Relaxed crystal structures

Hf3Zr2Ni2 (C2/m), relaxed in r2SCAN:
{"group": "C2/m", "cell": {"a": 11.077, "b": 3.27, "c": 8.157, "beta": 114.65}, "sites": [["Hf", "2a", 0, 0, 0], ["Hf", "4i", 0.114, 0, 0.442], ["Zr", "4i", 0.3417, 0, 0.1856], ["Ni", "4i", 0.339, 0, 0.771]]}

HfZrC (Imma), relaxed in PBEsol:
{"group": "Imma", "cell": {"a": 6.521, "b": 6.558, "c": 9.259}, "sites": [["Hf", "8h", 0, 0.0134, 0.7422], ["Zr", "8i", 0.2405, 0.25, 0.5037], ["C", "4b", 0, 0, 0.5], ["C", "4d", 0.25, 0.25, 0.75]]}

HfZrC (C2/m), relaxed in PBEsol:
{"group": "C2/m", "cell": {"a": 10.701, "b": 3.278, "c": 5.679, "beta": 100.24}, "sites": [["Hf", "4i", 0.1175, 0, 0.3729], ["Zr", "4i", 0.3808, 0, 0.127], ["C", "2a", 0, 0, 0], ["C", "2d", 0, 0.5, 0.5]]}

Hf3Zr2Ni2 (Cmmm), relaxed in r2SCAN:
{"group": "Cmmm", "cell": {"a": 4.293, "b": 19.041, "c": 3.278}, "sites": [["Hf", "2a", 0, 0, 0], ["Hf", "4i", 0, 0.1791, 0], ["Zr", "4j", 0, 0.4187, 0.5], ["Ni", "4j", 0, 0.2839, 0.5]]}
